Relaxed structures from a DFT study of an O vacancy in a stack of amorphous Al2O3 between TiN(001) electrodes

They can include metastable forms and reference structures, such as a clean host or a free molecule. Learned potentials proposed many of the starting structures, and made any amorphous part.

A periodic cell (Al68N65O101Ti65), relaxed in r2SCAN:
299
Lattice="10.79 0 0 0 10.79 0 0.0712 -0.8978 25.9764" pbc="T T T"
N 6.672 0.209 0.048
Ti 8.692 0.619 0.046
N 8.289 2.716 0.024
Ti 10.275 3.11 0.034
Ti 7.802 4.777 0.018
Ti 1.203 5.7 0.011
N 0.831 7.699 0.019
Ti 2.073 1.405 0.076
Ti 5.492 6.517 0.085
N 7.474 6.918 0.1
Ti 9.502 7.334 0.055
Ti 2.915 8.153 0.096
N 9.113 9.354 0.055
Ti 0.35 9.695 0.102
Ti 4.637 10.596 0.091
Ti 7.101 8.976 0.161
Ti 1.653 3.569 2.036
N 3.733 3.985 2.049
Ti 3.321 6.05 2.021
N 8.721 0.67 2.142
Ti 10.787 1.093 2.099
N 2.071 1.499 2.1
Ti 4.143 1.92 2.065
N 6.223 2.329 2.089
Ti 8.301 2.744 2.135
N 10.368 3.16 2.082
Ti 5.809 4.4 2.112
N 7.88 4.814 2.125
Ti 9.951 5.225 2.088
N 1.242 5.642 2.064
N 5.399 6.476 2.128
N 9.546 7.305 2.147
Ti 0.838 7.709 2.124
N 2.904 8.134 2.123
Ti 4.979 8.556 2.129
N 0.418 9.793 2.145
Ti 2.483 10.211 2.084
N 4.565 10.633 2.118
Ti 6.648 0.271 2.157
Ti 7.47 6.885 2.17
N 7.057 8.973 2.151
Ti 9.142 9.379 2.184
Ti 4.547 -0.128 4.217
N 10.782 1.112 4.221
Ti 2.067 1.525 4.192
N 4.147 1.942 4.21
Ti 6.223 2.353 4.244
N 8.296 2.767 4.238
Ti 10.372 3.19 4.2
N 1.656 3.6 4.198
Ti 3.726 4.012 4.204
N 5.804 4.425 4.222
N 9.956 5.255 4.217
Ti 1.247 5.673 4.217
N 3.313 6.082 4.202
Ti 5.378 6.493 4.222
Ti 2.899 8.159 4.222
N 4.978 8.576 4.216
Ti 0.415 9.822 4.245
N 2.483 10.241 4.208
N 6.639 0.281 4.258
Ti 8.72 0.703 4.265
Ti 7.88 4.838 4.25
N 7.469 6.916 4.266
Ti 9.544 7.323 4.274
N 0.82 7.744 4.256
Ti 7.052 8.994 4.275
N 9.123 9.41 4.286
N 4.547 -0.111 6.314
Ti 10.776 1.148 6.348
N 2.062 1.556 6.311
Ti 4.135 1.976 6.345
N 6.218 2.371 6.328
N 3.725 4.032 6.312
Ti 5.782 4.432 6.333
Ti 9.98 5.295 6.343
N 1.24 5.698 6.333
N 5.385 6.519 6.332
N 2.892 8.184 6.305
Ti 4.97 8.599 6.309
N 0.4 9.85 6.342
Ti 2.465 10.27 6.337
Ti 6.633 0.294 6.36
N 8.707 0.724 6.381
Ti 8.291 2.792 6.356
N 10.37 3.22 6.358
Ti 1.661 3.643 6.353
N 7.88 4.867 6.351
Ti 3.309 6.084 6.369
Ti 7.468 6.953 6.382
N 9.535 7.358 6.389
Ti 0.805 7.756 6.384
N 7.044 9.016 6.358
Ti 9.119 9.438 6.388
Ti 4.469 -0.145 8.347
Ti 2.963 8.287 8.316
Ti 8.766 0.814 8.426
Ti 1.998 1.517 8.357
Ti 6.268 2.408 8.362
Ti 3.812 4.031 8.357
Ti 7.878 4.853 8.386
Ti 1.199 5.729 8.383
Ti 5.414 6.542 8.363
Ti 9.496 7.32 8.433
N 4.959 8.621 8.418
Ti 6.938 9.042 8.385
Ti 0.422 9.937 8.362
N 10.77 1.174 8.51
N 4.126 1.964 8.53
N 8.291 2.822 8.543
Ti 10.305 3.259 8.451
N 1.66 3.667 8.521
N 5.816 4.446 8.491
N 9.944 5.327 8.453
N 3.359 6.139 8.544
N 2.451 10.288 8.489
N 6.615 0.306 8.577
N 7.431 6.977 8.64
N 9.107 9.472 8.612
N 0.803 7.804 8.678
Al 3.475 6.291 10.427
O 4.553 0.011 10.507
O 2.134 1.752 10.5
Al 4.08 1.901 10.518
O 6.065 2.162 10.491
Al 1.653 3.729 10.473
O 3.598 3.84 10.543
Al 1.053 8.139 10.508
Al 6.539 0.254 10.559
O 10.627 3.665 10.59
O 7.812 5.094 10.625
O 1.693 5.673 10.571
O 5.31 6.644 10.629
Al 7.288 7.027 10.62
O 2.887 8.178 10.573
O 7.094 9.149 10.561
Al 8.994 9.482 10.594
O 0.262 9.801 10.608
O 8.515 0.51 10.733
O 9.158 7.567 10.737
Al 6.826 3.632 11.125
Al 1.184 0.43 11.261
Al 9.314 4.441 11.421
Al 3.692 9.546 11.46
O 8.317 3.022 11.984
O 0.694 7.477 12.08
O 0.095 1.436 12.213
Al 9.054 1.396 12.196
O 2.399 -0.334 12.317
O 4.196 2.092 12.327
O 5.736 4.353 12.32
O 3.506 5.95 12.266
O 6.384 0.05 12.373
Al 3.826 3.946 12.372
O 1.826 3.962 12.442
O 6.975 7.327 12.431
Al 1.64 5.945 12.458
Al 5.197 6.869 12.501
Al 9.709 7.497 12.538
O 8.874 9.303 12.516
O 4.753 8.713 12.627
O 9.679 5.6 12.731
Al 6.998 9.16 12.747
Al 5.22 0.999 13.333
Al 0.955 2.613 13.257
O 8.951 0.827 13.902
Al 5.897 3.65 13.943
O 10.307 3.296 14.089
O 4.149 4.001 14.197
O 1.075 6.054 14.198
Al 2.283 -0.153 14.268
O 2.158 2.025 14.348
O 6.225 2.046 14.25
Al 10.371 5.09 14.341
O 4.852 6.958 14.296
O 9.957 8.005 14.267
O 4.218 -0.071 14.4
O 2.465 8.697 14.412
Al 4.212 8.674 14.436
Al 9.316 9.783 14.362
O 0.461 -0.481 14.495
O 7.22 9.408 14.591
Al 0.881 7.912 14.935
Al 9.452 2.019 15.08
O 6.484 4.84 15.066
Al 2.836 3.445 15.426
Al 4.833 5.601 15.389
O 9.297 5.363 15.693
O 3.259 5.177 16.012
O 8.206 2.75 16.078
O 1.188 3.975 16.14
Al 6.386 9.773 16.11
O 2.358 0.158 16.159
Al 7.77 4.483 16.223
O 4.807 8.881 16.199
O 9.408 10.116 16.23
Al 0.471 -0.149 16.253
O 10.621 1.562 16.326
O 5.905 0.68 16.56
Al 4.018 0.803 16.551
O 3.66 2.598 16.818
Al 1.926 5.567 17.044
O 5.279 6.28 17.003
Al 6.92 2.016 17.148
Al 9.445 6.362 17.196
Al 0.518 2.834 17.298
Al 4.238 7.659 17.404
O 6.374 3.655 17.513
O 7.862 5.684 17.607
O 2.54 7.3 17.566
O 7.157 9.296 17.662
O 0.315 6.065 17.774
Al 0.84 8.061 17.834
Al 8.931 9.581 17.816
O 0.824 9.951 17.906
O 9.534 7.934 18.008
Al 6.219 5.316 18.127
O 3.89 0.392 18.281
O 1.6 1.945 18.372
O 10.15 3.627 18.41
Al 2.105 0.242 18.504
O 2.065 4.545 18.505
O 7.964 1.4 18.55
Al 2.999 3.058 18.568
O 4.908 7.845 19.019
Al 6.38 8.758 19.197
Al 8.95 2.696 19.312
Al 0.379 4.977 19.278
O 9.219 9.941 19.535
O 5.475 5.245 19.707
O 0.604 8.065 19.736
O 5.836 1.801 19.917
O 5.822 -0.613 20.022
Al 7.079 0.618 20.024
O 9.695 5.943 19.972
O 7.58 7.835 20.044
Al 9.532 7.849 19.993
Al 4.363 0.626 20.103
O 3.839 3.053 20.119
O 7.746 3.756 20.083
O 2.528 0.158 20.188
Al 5.798 3.521 20.319
Al 4.572 6.683 20.394
O 9.962 1.87 20.506
O 2.88 6.632 20.604
O 0.891 4.266 20.813
Al 9.655 0.145 20.934
Al 8.661 4.984 21.029
Al 1.786 7.896 21.05
O 7.956 0.307 21.531
O 5.406 7.469 21.732
Al 0.11 2.837 21.755
Al 7.353 7.629 21.839
O 9.232 8.077 21.828
Al 2.071 0.278 21.891
O 4.063 0.99 21.936
O 0.209 -0.042 21.988
Al 3.722 2.961 22.019
O 7.487 5.828 22
O 2.394 9.217 22.049
O 1.818 2.227 22.058
O 5.584 3.606 22.065
O 9.599 4.016 22.146
Al 1.587 5.241 22.102
O 0.904 6.855 22.224
O 3.232 4.741 22.479
Al 6.61 4.665 23.088
Al 10.379 7.626 23.119
Al 7.416 -0.229 23.213
O 6.841 8.793 23.19
Al 5.071 8.164 23.374
O 0.948 4.356 23.635
O 10.707 1.989 23.737
Al 10.748 0.071 23.835
O 2.003 0.284 23.828
Al 4.458 0.823 23.751
O 6.238 0.929 23.837
O 3.601 2.547 23.845
O 3.375 7.383 23.829
Al 1.683 2.547 23.924
Al 9.747 4.512 23.88
Al 3.764 5.616 23.902
O 5.512 5.739 23.938
Al 2.464 9.152 23.863
O 4.321 9.735 23.873
O 8.973 -0.255 23.981
O 7.949 4.063 24.038
O 9.659 6.31 23.995
O 0.504 8.93 23.973
N 3.387 5.156 25.7
N 4.241 0.949 25.844
N 1.721 2.625 25.844
N 10.011 4.299 25.839
N 10.858 0.15 25.893
N 5.878 3.484 25.942
N 5.12 7.677 25.933
N 2.546 9.253 25.88
Ti 6.377 1.39 25.951
Ti 3.909 3.04 25.954

A periodic cell (Al68N65O102Ti65), relaxed in r2SCAN:
300
Lattice="10.79 0 0 0 10.79 0 0.0712 -0.8978 25.9764" pbc="T T T"
N 6.676 0.218 0.046
N 8.295 2.717 0.031
Ti 10.281 3.113 0.017
Ti 1.205 5.701 0.018
Ti 9.508 7.32 0.05
N 0.836 7.706 0.022
N 9.12 9.35 0.047
Ti 8.695 0.62 0.063
Ti 2.071 1.438 0.08
Ti 5.504 6.51 0.065
N 7.482 6.912 0.088
Ti 2.915 8.159 0.095
Ti 7.111 8.979 0.143
Ti 0.353 9.7 0.119
Ti 4.64 10.615 0.09
Ti 1.668 3.568 2.044
N 3.748 3.981 2.044
Ti 3.337 6.049 2.016
N 8.733 0.658 2.149
Ti 0.008 1.085 2.114
N 2.084 1.493 2.1
Ti 4.159 1.915 2.062
N 6.237 2.322 2.084
Ti 8.311 2.737 2.136
N 10.383 3.152 2.086
Ti 5.825 4.394 2.101
N 7.894 4.805 2.11
Ti 9.964 5.214 2.088
N 1.258 5.636 2.069
N 5.413 6.469 2.116
N 9.558 7.292 2.144
Ti 0.855 7.699 2.125
N 2.918 8.127 2.122
Ti 4.992 8.549 2.108
N 7.069 8.962 2.14
Ti 2.499 10.202 2.086
N 4.579 10.627 2.113
Ti 6.66 0.261 2.152
Ti 7.48 6.872 2.159
Ti 9.153 9.362 2.178
N 0.432 9.783 2.152
N 0.017 1.086 4.223
Ti 2.092 1.5 4.191
N 4.171 1.92 4.202
Ti 6.248 2.333 4.234
N 8.322 2.743 4.229
Ti 10.395 3.167 4.208
N 1.679 3.577 4.199
Ti 3.752 3.99 4.199
N 5.827 4.403 4.208
Ti 7.901 4.815 4.241
N 9.98 5.23 4.21
Ti 1.273 5.652 4.212
N 3.336 6.06 4.202
Ti 5.398 6.471 4.215
Ti 2.923 8.134 4.214
N 5.001 8.552 4.207
Ti 0.438 9.793 4.239
N 2.508 10.214 4.202
Ti 4.574 10.637 4.209
N 6.664 0.256 4.253
Ti 8.743 0.675 4.263
N 7.491 6.892 4.255
Ti 9.571 7.297 4.268
N 0.844 7.717 4.253
Ti 7.078 8.968 4.268
N 9.147 9.384 4.284
N 4.584 -0.152 6.307
Ti 0.025 1.104 6.338
N 2.099 1.511 6.289
Ti 4.17 1.935 6.332
N 6.253 2.333 6.31
Ti 8.331 2.747 6.34
Ti 1.697 3.603 6.346
N 3.757 3.994 6.309
Ti 5.807 4.403 6.315
N 7.913 4.829 6.333
Ti 10.017 5.254 6.33
N 1.273 5.658 6.333
N 5.413 6.483 6.312
N 2.925 8.143 6.314
Ti 5.004 8.558 6.312
N 7.078 8.975 6.348
Ti 2.508 10.224 6.321
Ti 6.669 0.241 6.356
N 8.744 0.681 6.375
N 10.406 3.178 6.351
Ti 3.336 6.048 6.378
Ti 7.494 6.92 6.366
N 9.568 7.317 6.373
Ti 0.846 7.715 6.381
Ti 9.153 9.396 6.387
N 0.437 9.804 6.353
Ti 4.52 -0.207 8.338
Ti 2.046 1.415 8.315
Ti 6.318 2.396 8.329
Ti 5.424 6.476 8.332
Ti 2.955 8.25 8.346
Ti 8.84 0.75 8.415
Ti 10.325 3.225 8.425
Ti 3.86 3.989 8.364
Ti 7.923 4.795 8.354
N 9.984 5.277 8.435
Ti 1.232 5.702 8.389
Ti 9.586 7.279 8.394
N 4.999 8.564 8.427
Ti 6.998 8.978 8.374
Ti 0.481 9.832 8.387
N 0.033 1.112 8.494
N 4.184 1.903 8.496
N 8.34 2.767 8.519
N 1.697 3.602 8.515
N 5.86 4.408 8.465
N 2.502 10.23 8.462
N 6.679 0.253 8.576
N 3.376 6.087 8.595
N 7.491 6.913 8.617
N 9.166 9.402 8.631
N 0.84 7.757 8.673
O 2.201 1.567 10.44
Al 1.682 3.382 10.385
O 4.628 -0.023 10.491
Al 6.655 0.368 10.469
Al 4.146 1.84 10.474
O 6.142 2.186 10.471
O 3.691 3.723 10.455
Al 3.461 6.389 10.453
Al 7.222 6.897 10.502
O 7.23 8.881 10.547
O 10.669 3.622 10.57
O 7.884 5.064 10.614
O 5.383 6.546 10.627
O 2.902 8.16 10.608
Al 9.152 9.388 10.636
O 8.608 0.421 10.712
O 1.539 5.987 10.66
Al 0.859 7.819 10.73
O 0.329 9.695 10.699
O 9.682 7.56 10.888
Al 6.892 3.631 11.179
Al 1.253 0.315 11.322
Al 3.811 9.463 11.444
Al 9.393 4.423 11.453
O 8.388 2.971 11.927
O 1.957 3.651 12.116
O 6.531 0.046 12.215
Al 9.127 1.35 12.18
O 0.157 1.37 12.224
O 3.55 5.802 12.213
O 2.522 -0.406 12.338
O 4.32 2.072 12.294
Al 3.818 3.848 12.313
O 5.833 4.457 12.396
Al 1.689 5.741 12.449
O 7.25 7.106 12.373
O 5.045 8.561 12.434
Al 6.853 9.056 12.401
Al 5.363 6.529 12.496
O 8.727 9.197 12.558
O 1.008 7.48 12.651
O 9.72 5.54 12.83
Al 9.149 7.318 12.777
Al 5.443 1.014 13.209
Al 0.893 2.689 13.243
O 8.929 0.679 13.849
O 1.313 4.897 13.918
Al 5.871 3.67 14.034
O 4.525 -0.154 14.114
O 6.445 2.098 14.093
O 10.089 3.071 14.115
Al 2.745 -0.296 14.197
O 4.126 4.015 14.185
O 5.107 6.867 14.242
Al 1.319 8.21 14.263
O 3.004 8.662 14.349
O 2.029 2.213 14.426
Al 4.809 8.707 14.398
O 6.779 9.321 14.439
Al 8.611 9.722 14.372
Al 10.504 4.766 14.557
O 9.307 8.006 14.571
O 0.865 9.954 14.639
Al 9.193 1.841 15.166
Al 2.543 3.757 15.263
O 6.366 4.73 15.315
Al 4.712 5.623 15.421
O 0.795 7.051 15.473
O 9.286 5.526 15.559
O 3.012 5.438 15.817
O 2.737 0.329 15.95
O 8.359 -0.284 16.109
Al 0.978 0.118 16.114
O 0.808 4.126 16.109
Al 9.91 7.148 16.107
Al 7.897 4.722 16.239
Al 6.461 9.99 16.221
O 10.564 1.449 16.325
O 8.145 2.874 16.275
O 4.953 8.94 16.256
O 5.82 0.916 16.606
Al 4.037 1.244 16.73
O 3.473 2.949 16.797
Al 1.7 5.994 16.841
O 5 6.279 17.064
Al 0.334 2.907 17.264
O 9.876 8.552 17.255
Al 6.841 2.172 17.354
Al 4.166 7.815 17.408
O 2.41 7.662 17.518
O 7.654 5.676 17.632
O 0.153 6.466 17.742
O 1.069 10.142 17.744
O 7.051 9.373 17.849
Al 8.774 9.824 17.758
O 5.992 3.534 18.084
Al 6.055 5.346 18.126
Al 0.775 8.302 18.059
O 1.514 2.141 18.339
O 1.915 4.859 18.314
O 3.819 0.7 18.38
O 10.039 3.731 18.41
Al 2.869 3.397 18.528
Al 2.068 0.49 18.648
O 7.897 1.415 18.671
Al 0.211 5.231 19.092
O 4.774 7.935 19.075
Al 8.888 2.774 19.348
Al 6.265 8.803 19.319
O 9.277 9.92 19.506
O 5.406 5.401 19.768
O 0.494 8.279 19.834
O 9.636 6.139 20.026
O 5.703 -0.559 20.135
Al 6.973 0.668 20.148
O 5.753 1.836 20.113
O 3.731 3.205 20.076
Al 5.73 3.606 20.146
O 7.732 3.816 20.143
Al 4.301 0.725 20.19
O 7.54 7.963 20.155
Al 9.437 7.982 20.206
O 2.449 0.217 20.266
O 9.994 1.905 20.427
Al 4.484 6.758 20.453
O 0.894 4.452 20.625
O 2.762 6.696 20.684
Al 9.65 0.2 20.922
Al 8.634 5.076 21.022
Al 1.71 8.023 21.122
O 7.966 0.301 21.548
Al 0.181 3.033 21.477
O 5.342 7.53 21.796
Al 1.653 5.412 21.922
Al 7.278 7.665 21.93
O 0.163 0.016 22.029
Al 2.017 0.365 21.967
O 3.967 1.077 21.981
Al 3.763 3.07 22.008
O 5.554 3.677 21.977
O 7.476 5.883 22.04
O 9.165 8.179 21.975
O 1.712 2.304 22.05
O 9.646 4.068 22.069
O 2.376 9.299 22.092
O 0.826 6.94 22.229
O 3.222 4.811 22.443
Al 6.596 4.656 23.051
Al 10.343 7.663 23.207
Al 7.402 -0.218 23.255
O 6.806 8.813 23.279
Al 5.038 8.182 23.477
O 0.95 4.417 23.589
Al 4.423 0.88 23.776
O 6.213 0.956 23.824
O 3.562 2.633 23.84
Al 9.787 4.497 23.837
O 3.333 7.397 23.847
Al 10.723 0.121 23.88
O 1.978 0.335 23.86
O 10.68 2.008 23.941
Al 1.619 2.656 23.909
Al 3.736 5.623 23.908
O 5.489 5.702 23.938
Al 2.447 9.198 23.898
O 4.291 9.776 23.892
O 8.958 -0.234 24.014
O 7.965 4.05 23.991
O 9.648 6.296 24.009
O 0.5 8.97 24.005
N 3.387 5.168 25.709
N 4.237 0.973 25.833
N 10.018 4.298 25.834
N 10.859 0.144 25.938
N 1.734 2.655 25.863
Ti 3.903 3.06 25.95
N 5.888 3.489 25.932
N 5.129 7.694 25.873
N 2.545 9.272 25.895
Ti 6.377 1.403 25.952
Ti 7.892 3.877 25.961

A periodic cell (Al68N65O101Ti65), relaxed in HSE06:
299
Lattice="10.79 0 0 0 10.79 0 0.0712 -0.8978 25.9764" pbc="T T T"
Ti 6.316 2.311 0.013
N 8.286 2.723 0.036
Ti 3.86 3.926 0.011
Ti 1.216 5.736 0.047
N 0.828 7.704 0.017
N 6.675 0.2 0.071
Ti 8.672 0.624 0.082
Ti 2.065 1.378 0.116
Ti 10.254 3.122 0.082
Ti 7.781 4.765 0.051
Ti 5.464 6.52 0.125
N 7.463 6.939 0.144
Ti 9.535 7.355 0.089
Ti 2.868 8.169 0.125
N 9.1 9.363 0.075
Ti 0.337 9.675 0.134
Ti 4.657 10.607 0.128
Ti 7.127 8.979 0.192
Ti 3.327 6.038 2.012
Ti 0.023 1.116 2.129
N 2.069 1.501 2.126
Ti 4.11 1.93 2.075
N 6.221 2.329 2.102
Ti 8.333 2.737 2.138
N 10.366 3.165 2.101
Ti 1.628 3.56 2.054
N 3.732 3.987 2.067
Ti 5.818 4.42 2.135
N 7.88 4.814 2.14
Ti 9.945 5.212 2.116
N 1.238 5.643 2.079
N 5.399 6.473 2.149
Ti 0.834 7.703 2.131
N 2.904 8.133 2.134
Ti 2.498 10.226 2.07
N 4.557 10.636 2.135
Ti 6.624 0.257 2.18
N 8.724 0.675 2.154
Ti 7.464 6.904 2.185
N 9.547 7.305 2.162
Ti 5.001 8.546 2.162
N 7.056 8.976 2.17
Ti 9.125 9.381 2.205
N 0.421 9.794 2.162
Ti 4.534 -0.117 4.203
N 10.78 1.107 4.223
Ti 2.059 1.483 4.183
N 4.146 1.934 4.213
Ti 6.254 2.363 4.244
N 8.301 2.76 4.236
Ti 10.338 3.199 4.178
N 1.657 3.595 4.199
Ti 3.76 3.989 4.205
N 5.799 4.422 4.221
N 9.957 5.254 4.216
Ti 1.27 5.704 4.216
N 3.317 6.077 4.203
Ti 5.36 6.476 4.21
Ti 2.885 8.188 4.228
N 4.982 8.575 4.217
Ti 0.438 9.789 4.237
N 2.486 10.243 4.208
N 6.64 0.272 4.261
Ti 8.726 0.709 4.267
Ti 7.851 4.811 4.262
N 7.468 6.917 4.26
Ti 9.552 7.315 4.276
N 0.816 7.737 4.255
Ti 7.046 8.995 4.294
N 9.118 9.407 4.294
N 4.55 -0.117 6.304
Ti 6.641 0.255 6.339
Ti 10.778 1.15 6.318
N 2.063 1.55 6.299
Ti 4.127 1.994 6.336
N 6.214 2.361 6.308
N 10.373 3.212 6.346
Ti 1.676 3.646 6.331
N 3.728 4.019 6.282
Ti 5.758 4.431 6.304
N 7.88 4.858 6.338
Ti 10.019 5.28 6.315
N 1.243 5.688 6.297
N 5.383 6.508 6.32
N 2.892 8.165 6.29
Ti 4.987 8.579 6.283
N 7.047 9.001 6.35
N 0.399 9.841 6.324
N 8.713 0.72 6.362
Ti 8.284 2.77 6.365
Ti 3.287 6.033 6.357
Ti 7.49 6.972 6.382
N 9.55 7.342 6.364
Ti 0.795 7.73 6.383
Ti 9.107 9.435 6.364
Ti 2.466 10.262 6.364
Ti 4.433 -0.151 8.327
Ti 1.998 1.454 8.331
Ti 6.3 2.409 8.329
Ti 3.826 3.994 8.316
Ti 1.212 5.729 8.337
Ti 5.432 6.499 8.335
Ti 2.972 8.314 8.283
Ti 0.453 9.903 8.33
Ti 8.784 0.813 8.387
Ti 10.275 3.27 8.426
Ti 7.883 4.818 8.352
N 9.948 5.316 8.422
Ti 9.48 7.292 8.388
N 4.969 8.606 8.389
Ti 6.916 9.041 8.354
N 6.624 0.292 8.541
N 10.774 1.158 8.467
N 4.129 1.948 8.492
N 8.307 2.798 8.543
N 1.663 3.652 8.472
N 5.816 4.433 8.452
N 3.374 6.123 8.491
N 2.449 10.275 8.521
N 7.43 6.966 8.61
N 0.799 7.788 8.631
N 9.107 9.459 8.573
O 6.074 2.158 10.448
Al 1.66 3.702 10.416
Al 3.483 6.259 10.369
O 4.566 0.005 10.469
Al 6.55 0.246 10.52
O 2.14 1.733 10.455
Al 4.09 1.9 10.485
O 10.621 3.655 10.54
O 3.617 3.814 10.496
O 1.709 5.639 10.491
Al 1.062 8.129 10.458
O 2.891 8.144 10.509
O 7.101 9.142 10.521
O 7.819 5.065 10.589
O 5.317 6.593 10.562
Al 7.296 7.001 10.587
Al 8.981 9.46 10.558
O 0.248 9.78 10.588
O 8.545 0.483 10.71
O 9.158 7.572 10.72
Al 6.833 3.612 11.113
Al 1.198 0.41 11.223
Al 9.319 4.423 11.395
Al 3.712 9.509 11.394
O 8.33 2.999 11.957
O 0.703 7.416 11.996
O 2.4 -0.403 12.25
O 0.123 1.429 12.188
Al 9.077 1.381 12.163
O 3.511 5.915 12.202
O 6.416 0.06 12.32
O 4.198 2.093 12.297
O 1.821 3.942 12.345
Al 3.826 3.934 12.344
O 5.745 4.331 12.306
Al 1.646 5.891 12.361
Al 5.202 6.821 12.446
O 6.977 7.284 12.371
Al 9.735 7.472 12.508
O 4.801 8.658 12.493
O 8.826 9.256 12.595
O 9.66 5.588 12.715
Al 6.892 9.121 12.714
Al 0.97 2.627 13.235
Al 5.232 0.98 13.281
O 9.013 0.785 13.875
Al 5.882 3.647 13.942
O 10.294 3.287 14.058
O 1.105 5.965 14.099
Al 2.399 -0.361 14.208
O 4.221 -0.14 14.232
O 6.204 2.037 14.226
O 4.154 4.063 14.196
O 4.895 6.928 14.237
O 10.165 8.024 14.196
Al 9.664 9.804 14.244
Al 10.37 5.071 14.324
O 0.593 -0.405 14.44
O 2.16 2.238 14.384
O 2.603 8.601 14.392
Al 4.472 8.705 14.404
O 6.518 9.255 14.52
Al 1.055 7.72 14.913
Al 9.454 2.012 15.053
O 6.476 4.823 15.073
Al 2.779 3.561 15.425
Al 4.801 5.605 15.351
O 9.3 5.373 15.684
O 3.183 5.282 15.972
O 2.435 0.201 16.053
O 8.203 2.739 16.053
O 9.5 10.063 16.131
Al 0.589 -0.078 16.209
O 1.126 4.053 16.192
Al 7.766 4.486 16.219
Al 6.213 9.789 16.157
O 10.621 1.575 16.31
O 4.683 8.892 16.315
O 5.819 0.732 16.582
Al 3.954 0.952 16.627
O 3.603 2.719 16.846
O 5.237 6.245 16.993
Al 6.921 2.028 17.142
Al 1.893 5.592 17.098
Al 9.456 6.358 17.199
Al 0.473 2.867 17.299
Al 4.205 7.622 17.443
O 6.412 3.663 17.518
O 7.855 5.706 17.595
O 7.175 9.344 17.612
O 2.526 7.28 17.698
Al 8.964 9.592 17.743
O 0.914 9.94 17.838
O 0.292 6.068 17.859
Al 0.856 8.042 17.898
O 9.562 7.951 17.988
Al 6.207 5.322 18.116
O 3.811 0.591 18.346
O 1.523 1.943 18.369
O 10.12 3.633 18.443
Al 2.058 0.271 18.61
O 7.938 1.432 18.564
Al 2.946 3.035 18.595
O 2.047 4.54 18.553
O 4.977 7.812 19.016
Al 6.392 8.812 19.173
Al 0.364 4.966 19.329
Al 8.934 2.708 19.352
O 9.259 9.981 19.48
O 5.47 5.226 19.713
O 0.6 8.111 19.775
O 5.782 -0.543 19.931
Al 7.06 0.635 20.038
O 5.882 1.877 20.027
O 9.698 5.971 20.024
Al 9.534 7.878 20.006
O 7.775 3.798 20.144
O 7.593 7.912 20.056
Al 4.31 0.84 20.153
O 3.761 2.893 20.156
O 2.5 0.191 20.261
Al 5.908 3.582 20.401
Al 4.603 6.707 20.41
O 9.921 1.876 20.557
O 2.919 6.69 20.615
Al 9.64 0.133 20.94
O 0.857 4.255 20.868
Al 8.692 5.018 21.096
Al 1.794 7.9 21.086
O 7.939 0.254 21.533
Al 0.077 2.81 21.831
O 5.424 7.487 21.756
O 9.24 8.1 21.846
Al 7.354 7.668 21.85
O 0.181 -0.018 22.024
Al 2.048 0.285 21.956
O 4.057 1.02 22.002
O 7.492 5.863 22.03
O 1.799 2.238 22.125
Al 3.699 2.967 22.072
O 5.569 3.674 22.112
O 2.367 9.228 22.094
O 9.595 4.027 22.216
Al 1.535 5.213 22.179
O 0.904 6.849 22.248
O 3.2 4.749 22.511
Al 6.609 4.723 23.137
Al 10.381 7.637 23.142
Al 7.408 -0.229 23.246
O 6.841 8.798 23.223
Al 5.074 8.153 23.416
O 0.936 4.366 23.712
Al 4.458 0.828 23.8
O 10.693 2 23.775
Al 10.732 0.079 23.878
O 1.989 0.293 23.872
O 6.238 0.933 23.876
O 3.596 2.564 23.898
Al 9.741 4.528 23.944
Al 3.751 5.626 23.932
O 3.367 7.391 23.867
Al 2.464 9.161 23.899
O 4.322 9.734 23.908
O 8.958 -0.24 24.023
Al 1.674 2.542 23.985
O 5.499 5.79 23.971
O 9.662 6.327 24.031
O 0.492 8.939 24.01
O 7.935 4.103 24.088
N 3.385 5.163 25.73
N 10.85 0.163 25.929
N 4.238 0.946 25.872
N 1.719 2.623 25.891
N 10.012 4.306 25.886
N 2.544 9.261 25.9
N 5.87 3.493 25.959
N 5.126 7.687 25.973
